Relaxed crystal structures

MgAl2H8 (P-3m1), relaxed in vdW-DF-cx:
{"group": "P-3m1", "cell": {"a": 5.244, "c": 5.791}, "sites": [["Mg", "1a", 0, 0, 0], ["Al", "2d", "1/3", "2/3", 0.3039], ["H", "2d", "1/3", "2/3", 0.5824], ["H", "6i", 0.1674, 0.8326, 0.1969]]}

MgAl2H8 (P2), relaxed in vdW-DF-cx:
{"group": "P2", "cell": {"a": 4.355, "b": 5.263, "c": 4.454, "beta": 92.21}, "sites": [["Al", "1a", 0, 0.139, 0], ["Al", "1b", 0, 0.8284, 0.5], ["Mg", "1c", 0.5, 0.5884, 0], ["H", "2e", 0.2258, 0.863, 0.1712], ["H", "2e", 0.2059, 0.0786, 0.6816], ["H", "2e", 0.2504, 0.3348, 0.1704], ["H", "2e", 0.2401, 0.6129, 0.6537]]}

MgAl2H8 (P2), relaxed in vdW-DF-cx:
{"group": "P2", "cell": {"a": 4.805, "b": 4.583, "c": 4.958, "beta": 89.57}, "sites": [["Al", "2e", 0.8605, 0, 0.2056], ["Mg", "1d", 0.5, 0.5337, 0.5], ["H", "1a", 0, 0.7161, 0], ["H", "1b", 0, 0.833, 0.5], ["H", "2e", 0.2002, 0.154, 0.1199], ["H", "2e", 0.7795, 0.3026, 0.3755], ["H", "2e", 0.5583, 0.8155, 0.2365]]}

MgAl2H8 (C2), relaxed in vdW-DF-cx:
{"group": "C2", "cell": {"a": 5.021, "b": 9.424, "c": 4.843, "beta": 87.28}, "sites": [["Al", "4c", 0.218, 0, 0.8697], ["Mg", "2b", 0, 0.7716, 0.5], ["H", "2a", 0, 0.8596, 0], ["H", "2a", 0, 0.4221, 0], ["H", "4c", 0.1107, 0.0689, 0.1993], ["H", "4c", 0.3676, 0.1488, 0.7643], ["H", "4c", 0.26, 0.9028, 0.5768]]}

MgAl2H8 (P1), relaxed in vdW-DF-cx:
{"group": "P1", "cell": {"a": 4.998, "b": 4.741, "c": 4.81, "alpha": 89.36, "beta": 88.89, "gamma": 72.13}, "sites": [["Al", "1a", 0.218, 0, 0.867], ["Al", "1a", 0.7716, 0.0297, 0.1551], ["Mg", "1a", 0.1795, 0.5087, 0.4073], ["H", "1a", 0.1038, 0.7278, 0.0436], ["H", "1a", 0.5478, 0.8572, 0.0129], ["H", "1a", 0.0732, 0.1818, 0.2203], ["H", "1a", 0.846, 0.1472, 0.8255], ["H", "1a", 0.262, 0.3144, 0.7545], ["H", "1a", 0.5461, 0.3466, 0.2566], ["H", "1a", 0.3102, 0.7995, 0.5811], ["H", "1a", 0.8153, 0.813, 0.4407]]}

MgAl2H8 (P1), no spin, relaxed in vdW-DF-cx:
{"group": "P1", "cell": {"a": 4.962, "b": 4.704, "c": 4.921, "alpha": 77.14, "beta": 87.97, "gamma": 84.86}, "sites": [["Al", "1a", 0.222, 0.024, 0.863], ["Al", "1a", 0.8082, 0.9346, 0.1954], ["Mg", "1a", 0.651, 0.5294, 0.8378], ["H", "1a", -0.0227, 0.6801, 0.0236], ["H", "1a", 0.5133, 0.8216, 0.0735], ["H", "1a", 0.1282, 0.0658, 0.1941], ["H", "1a", 0.8872, 0.1627, 0.7819], ["H", "1a", 0.3724, 0.3239, 0.7418], ["H", "1a", 0.6511, 0.2602, 0.211], ["H", "1a", 0.3155, 0.8171, 0.6451], ["H", "1a", 0.8192, 0.7228, 0.5095]]}

MgAl2H8 (C2), relaxed in vdW-DF-cx:
{"group": "C2", "cell": {"a": 5.327, "b": 9.006, "c": 4.952, "beta": 90.26}, "sites": [["Al", "4c", 0.8715, 0, 0.202], ["Mg", "2b", 0, 0.2832, 0.5], ["H", "2a", 0, 0.856, 0], ["H", "2b", 0, 0.9209, 0.5], ["H", "4c", 0.1772, 0.0772, 0.1296], ["H", "4c", 0.7673, 0.1567, 0.3528], ["H", "4c", 0.5968, 0.9094, 0.2295]]}

MgAl2H8 (P1), relaxed in vdW-DF-cx:
{"group": "P1", "cell": {"a": 5.033, "b": 5.188, "c": 4.897, "alpha": 62.1, "beta": 87.91, "gamma": 100.09}, "sites": [["Al", "1a", 0.216, 0.992, 0.857], ["Al", "1a", 0.8087, 0.0125, 0.1384], ["Mg", "1a", 0.4778, 0.5379, 0.8385], ["H", "1a", 0.981, 0.7237, 0.1714], ["H", "1a", 0.4985, 0.8293, 0.0685], ["H", "1a", 0.1731, 0.1813, 0.1145], ["H", "1a", 0.9325, 0.1533, 0.7397], ["H", "1a", 0.4383, 0.3083, 0.6176], ["H", "1a", 0.7103, 0.3206, 0.0879], ["H", "1a", 0.2196, 0.7814, 0.683], ["H", "1a", 0.7479, 0.8353, 0.5247]]}

MgAl2H8 (P1), relaxed in r2SCAN+rVV10:
{"group": "P1", "cell": {"a": 5.005, "b": 5.148, "c": 4.924, "alpha": 61.95, "beta": 87.72, "gamma": 99.73}, "sites": [["Al", "1a", 0.216, 0.992, 0.857], ["Al", "1a", 0.8065, 0.0105, 0.1321], ["Mg", "1a", 0.4775, 0.5404, 0.8282], ["H", "1a", 0.9801, 0.7238, 0.1671], ["H", "1a", 0.4981, 0.8291, 0.0614], ["H", "1a", 0.1714, 0.1809, 0.1035], ["H", "1a", 0.9308, 0.148, 0.7401], ["H", "1a", 0.435, 0.3077, 0.6167], ["H", "1a", 0.7071, 0.3199, 0.0762], ["H", "1a", 0.2189, 0.782, 0.6855], ["H", "1a", 0.7414, 0.8368, 0.5125]]}

MgAl2H8 (P1), no spin, relaxed in vdW-DF-cx:
{"group": "P1", "cell": {"a": 4.903, "b": 5.636, "c": 4.88, "alpha": 58.1, "beta": 84.57, "gamma": 72.51}, "sites": [["Al", "1a", 0.205, 0.009, 0.851], ["Al", "1a", 0.7532, 0.9814, 0.1566], ["Mg", "1a", 0.1532, 0.5169, 0.865], ["H", "1a", 0.067, 0.7013, 0.138], ["H", "1a", 0.5256, 0.822, 0.1073], ["H", "1a", 0.0514, 0.1281, 0.136], ["H", "1a", 0.8297, 0.1507, 0.7355], ["H", "1a", 0.2792, 0.3243, 0.6296], ["H", "1a", 0.511, 0.2739, 0.1306], ["H", "1a", 0.3053, 0.8425, 0.6459], ["H", "1a", 0.8195, 0.7568, 0.5641]]}

MgAl2H8 (C2), no spin, relaxed in vdW-DF-cx:
{"group": "C2", "cell": {"a": 6.193, "b": 11.077, "c": 4.255, "beta": 133.01}, "sites": [["Mg", "2a", 0, 0, 0], ["Al", "2a", 0, 0.5825, 0], ["Al", "2b", 0, 0.7845, 0.5], ["H", "4c", 0.1638, 0.481, 0.9252], ["H", "4c", 0.1941, 0.7035, 0.9468], ["H", "4c", 0.195, 0.8672, 0.4505], ["H", "4c", 0.2021, 0.1115, 0.4742]]}

MgAl2H8 (C2/m), relaxed in vdW-DF-cx:
{"group": "C2/m", "cell": {"a": 8.771, "b": 3.403, "c": 7.421, "beta": 112.07}, "sites": [["Mg", "2d", 0, 0.5, 0.5], ["Al", "4i", 0.1081, 0, 0.1807], ["H", "4i", 0.8916, 0, 0.0544], ["H", "4i", 0.0813, 0, 0.4043], ["H", "4i", 0.3138, 0, 0.2803], ["H", "4i", 0.5969, 0, 0.1883]]}

MgAl2H8 (P2), no spin, relaxed in vdW-DF-cx:
{"group": "P2", "cell": {"a": 4.431, "b": 4.593, "c": 5.003, "beta": 88.27}, "sites": [["Al", "2e", 0.846, 0, 0.2245], ["Mg", "1c", 0.5, 0.4846, 0], ["H", "1a", 0, 0.7049, 0], ["H", "1b", 0, 0.8426, 0.5], ["H", "2e", 0.2099, 0.1472, 0.1192], ["H", "2e", 0.716, 0.3203, 0.327], ["H", "2e", 0.5338, 0.7977, 0.2475]]}

MgAl2H8 (P1), relaxed in vdW-DF-cx:
{"group": "P1", "cell": {"a": 4.901, "b": 5.635, "c": 4.888, "alpha": 57.92, "beta": 84.38, "gamma": 72.51}, "sites": [["Al", "1a", 0.205, 0.009, 0.851], ["Al", "1a", 0.7523, 0.9812, 0.1568], ["Mg", "1a", 0.1523, 0.5172, 0.8641], ["H", "1a", 0.0657, 0.7006, 0.1387], ["H", "1a", 0.5245, 0.8215, 0.1083], ["H", "1a", 0.0508, 0.1278, 0.1357], ["H", "1a", 0.8301, 0.1509, 0.7352], ["H", "1a", 0.2815, 0.324, 0.6297], ["H", "1a", 0.5103, 0.2744, 0.1293], ["H", "1a", 0.3052, 0.8429, 0.646], ["H", "1a", 0.8177, 0.7575, 0.5646]]}

MgAl2H8 (P1), relaxed in r2SCAN+rVV10:
{"group": "P1", "cell": {"a": 4.882, "b": 5.6, "c": 4.888, "alpha": 57.96, "beta": 84.76, "gamma": 72.46}, "sites": [["Al", "1a", 0.205, 0.009, 0.851], ["Al", "1a", 0.7549, 0.9826, 0.1516], ["Mg", "1a", 0.1546, 0.5188, 0.8589], ["H", "1a", 0.0671, 0.7035, 0.1324], ["H", "1a", 0.5265, 0.8254, 0.1023], ["H", "1a", 0.0519, 0.1296, 0.1291], ["H", "1a", 0.8305, 0.1522, 0.7348], ["H", "1a", 0.2778, 0.3239, 0.6299], ["H", "1a", 0.5118, 0.275, 0.1231], ["H", "1a", 0.3028, 0.8444, 0.647], ["H", "1a", 0.8214, 0.7596, 0.5561]]}

MgAl2H8 (P2), relaxed in r2SCAN+rVV10:
{"group": "P2", "cell": {"a": 4.336, "b": 5.231, "c": 4.442, "beta": 92.54}, "sites": [["Al", "1a", 0, 0.139, 0], ["Al", "1b", 0, 0.8309, 0.5], ["Mg", "1c", 0.5, 0.5905, 0], ["H", "2e", 0.2246, 0.8643, 0.1732], ["H", "2e", 0.202, 0.0798, 0.6839], ["H", "2e", 0.2507, 0.3368, 0.164], ["H", "2e", 0.2405, 0.6178, 0.6546]]}
